Relaxed point defects in BeZnSi2As4 (I-4)

Each is one defect in a periodic cell, named by the atoms that it adds and removes. Nearby atoms may have rearranged, and its site needn't be the most stable one. Unless it was free, the lattice is the bulk crystal's, which may come from another functional.

S in place of one As atom (As23Be6SSi12Zn6, charge +1), relaxed in HSE06:
48
Lattice="2.732 -8.196 -5.4069 2.732 8.196 -5.4069 8.196 -2.732 5.4069" pbc="T T T"
Zn 5.47 -2.732 -8.132
Zn 5.463 2.724 -8.114
As 6.91 -4.109 -6.693
As 4.023 -1.382 -6.701
As 9.486 -1.376 -6.702
As 6.925 1.376 -6.713
As 4.038 4.094 -6.694
Si 5.444 -5.471 -5.41
Be 2.733 -2.731 -5.397
Be 8.199 -2.72 -5.403
Be 13.648 -2.738 -5.397
Si 5.481 -0.003 -5.429
Si 10.918 -0.003 -5.405
Be 2.765 2.734 -5.391
As 6.842 -6.895 -4.14
As 4.087 -4.029 -4.118
As 9.529 -4.038 -4.122
As 6.828 -1.437 -4.111
As 12.294 -1.441 -4.124
As 4.117 1.406 -4.096
As 9.549 1.444 -4.108
As 6.858 4.016 -4.115
As 4.099 6.902 -4.126
Si 5.479 -8.202 -2.715
Zn 8.182 -5.475 -2.69
Si 5.463 -2.74 -2.703
Si 10.935 -2.741 -2.715
Zn 2.718 -0.013 -2.692
Zn 8.215 -0.03 -2.715
Si 5.466 2.742 -2.705
As 9.632 -6.819 -1.282
As 6.752 -4.103 -1.29
As 4.196 -1.35 -1.297
As 9.654 -1.362 -1.276
As 1.272 1.353 -1.298
S 6.757 1.471 -1.291
As 9.63 4.098 -1.318
Be 5.472 -5.469 0.001
Si 2.743 -2.724 0.004
Si 8.195 -2.733 -0.002
Be 5.495 0.037 -0.027
Si 8.209 2.755 0.011
As 9.565 -4.172 1.287
As 6.826 -1.271 1.263
As 9.552 1.279 1.267
Si 8.208 -5.474 2.704
Zn 5.462 -2.706 2.685
Si 8.182 0.006 2.71

S in place of one As atom (As23Be6SSi12Zn6, atomic moments summing to 0.5 μB), relaxed in HSE06:
48
Lattice="2.732 -8.196 -5.4069 2.732 8.196 -5.4069 8.196 -2.732 5.4069" pbc="T T T"
Zn 5.521 -2.735 -8.061
Zn 5.471 2.733 -8.099
As 6.974 -4.138 -6.676
As 4.02 -1.362 -6.706
As 9.506 -1.365 -6.691
As 6.935 1.369 -6.707
As 4.013 4.084 -6.69
Be 2.791 -8.156 -5.379
Si 5.466 -5.45 -5.409
Be 8.25 -2.753 -5.401
Be 2.734 -2.72 -5.404
Si 5.476 -0.01 -5.431
Be 8.209 2.728 -5.393
Si 5.461 5.422 -5.377
As 6.857 -6.893 -4.151
As 6.831 -1.478 -4.154
As 4.047 1.399 -4.175
As 4.084 -4.027 -4.122
As 9.609 -4.014 -4.107
As 12.311 -1.423 -4.113
As 9.55 1.451 -4.082
As 6.838 3.969 -4.072
As 4.115 6.898 -4.104
Si 5.503 -8.195 -2.713
Zn 8.213 -5.446 -2.724
Si 5.462 -2.745 -2.711
Si 10.928 -2.694 -2.692
Zn 2.718 -0.02 -2.707
Zn 8.143 -0.025 -2.742
Si 5.41 2.624 -2.726
S 6.532 1.25 -1.477
As 9.637 -6.81 -1.29
As 6.753 -4.108 -1.297
As 4.148 -1.407 -1.294
As 9.602 -1.321 -1.285
As 1.307 1.381 -1.303
As 9.717 4.181 -1.273
Be 5.435 0.009 -0.104
Si 8.199 -8.181 0.015
Si 8.177 -2.717 -0.006
Be 10.906 0.007 0.002
Si 8.333 2.802 0.056
As 6.806 -1.25 1.249
As 9.553 -4.168 1.27
As 9.635 1.301 1.343
Si 8.207 -5.438 2.725
Zn 5.484 -2.723 2.7
Si 8.198 0.019 2.697

S in place of one As atom (As23Be6SSi12Zn6, charge -1), relaxed in HSE06:
48
Lattice="2.732 -8.196 -5.4069 2.732 8.196 -5.4069 8.196 -2.732 5.4069" pbc="T T T"
Zn 5.483 -2.795 -8.08
Zn 5.447 2.71 -8.126
As 6.975 -4.131 -6.67
As 4.006 -1.381 -6.702
As 9.496 -1.373 -6.707
As 6.911 1.358 -6.718
As 4.016 4.08 -6.703
Si 5.472 -5.453 -5.418
Be 2.735 -2.724 -5.402
Be 8.197 -2.709 -5.404
Si 5.45 -0.017 -5.419
Si 10.915 0.016 -5.398
Be 8.193 2.72 -5.396
Si 5.468 5.422 -5.386
As 6.844 -6.907 -4.154
As 12.28 -1.453 -4.154
As 4.088 -4.035 -4.126
As 9.485 -4.001 -4.143
As 6.829 -1.455 -4.132
As 4.061 1.415 -4.144
As 9.536 1.444 -4.09
As 6.824 3.959 -4.08
As 4.098 6.866 -4.12
Si 5.479 -8.214 -2.728
Zn 8.192 -5.457 -2.714
Si 10.899 -2.764 -2.746
Si 5.462 -2.75 -2.709
Zn 2.716 -0.02 -2.708
Zn 8.125 0.011 -2.667
Si 5.446 2.614 -2.674
S 6.632 1.356 -1.377
As 9.708 4.179 -1.37
As 9.633 -6.813 -1.294
As 6.747 -4.11 -1.281
As 4.161 -1.395 -1.296
As 9.627 -1.335 -1.293
As 1.309 1.377 -1.294
Be 5.483 0.057 -0.133
Si 8.186 -2.706 -0.006
Be 0.035 0.014 -0.025
Be 10.922 -0.01 -0.002
Si 8.979 3.486 0.788
As 6.797 -1.237 1.244
As 9.561 -4.174 1.261
As 9.605 1.236 1.292
Si 8.203 -5.446 2.705
Zn 5.468 -2.717 2.662
Si 8.203 0.014 2.694
